Relaxed crystal structures

KGd2Cl4F3 (Cmmm), relaxed in r2SCAN:
{"group": "Cmmm", "cell": {"a": 8.598, "b": 12.683, "c": 4.414}, "sites": [["K", "2a", 0, 0, 0], ["Gd", "4j", 0, 0.3217, 0.5], ["Cl", "8q", 0.1861, 0.1336, 0.5], ["F", "2c", 0.5, 0, 0.5], ["F", "4i", 0, 0.3141, 0]]}

KGdF4 (P-6), relaxed in r2SCAN:
{"group": "P-6", "cell": {"a": 6.371, "c": 7.174}, "sites": [["Gd", "2g", 0, 0, 0.2506], ["Gd", "1e", "2/3", "1/3", 0], ["K", "1f", "2/3", "1/3", 0.5], ["K", "1c", "1/3", "2/3", 0], ["K", "1d", "1/3", "2/3", 0.5], ["F", "6l", 0.6442, 0.0461, 0.2217], ["F", "3j", 0.245, 0.0027, 0], ["F", "3k", 0.2232, 0.9843, 0.5]]}

KGd4O2N3 (R-3m), relaxed in r2SCAN:
{"group": "R-3m", "cell": {"a": 3.519, "c": 44.452}, "sites": [["K", "3a", 0, 0, 0], ["O", "6c", 0, 0, 0.7102], ["Gd", "6c", 0, 0, 0.4028], ["N", "6c", 0, 0, 0.1021], ["Gd", "6c", 0, 0, 0.801], ["N", "3b", 0, 0, 0.5]]}

KGd4O2N3 (R-3m), relaxed in HSE06:
{"group": "R-3m", "cell": {"a": 3.524, "c": 44.486}, "sites": [["K", "3a", 0, 0, 0], ["O", "6c", 0, 0, 0.7104], ["Gd", "6c", 0, 0, 0.403], ["N", "6c", 0, 0, 0.1022], ["Gd", "6c", 0, 0, 0.801], ["N", "3b", 0, 0, 0.5]]}

KGd4N4F (I4/m), relaxed in r2SCAN:
{"group": "I4/m", "cell": {"a": 8.076, "c": 4.959}, "sites": [["K", "2a", 0, 0, 0], ["F", "2b", 0, 0, 0.5], ["Gd", "8h", 0.1793, 0.3851, 0], ["N", "8h", 0.3313, 0.1166, 0]]}

KGd4O2N3 (R-3m), relaxed in r2SCAN:
{"group": "R-3m", "cell": {"a": 3.518, "c": 88.927}, "sites": [["Gd", "3a", 0, 0, 0], ["O", "6c", 0, 0, 0.3465], ["K", "6c", 0, 0, 0.7016], ["O", "6c", 0, 0, 0.0566], ["Gd", "6c", 0, 0, 0.403], ["N", "6c", 0, 0, 0.7526], ["Gd", "6c", 0, 0, 0.1021], ["N", "6c", 0, 0, 0.4515], ["Gd", "6c", 0, 0, 0.801], ["N", "6c", 0, 0, 0.1505], ["Gd", "3b", 0, 0, 0.5]]}

KGd4O2N3 (P63/mmc), relaxed in r2SCAN:
{"group": "P6_3/mmc", "cell": {"a": 3.517, "c": 29.682}, "sites": [["N", "2a", 0, 0, 0], ["Gd", "4f", "1/3", "2/3", 0.0484], ["N", "4f", "2/3", "1/3", 0.0968], ["Gd", "4e", 0, 0, 0.1456], ["O", "4f", "1/3", "2/3", 0.1845], ["K", "2d", "2/3", "1/3", 0.25]]}
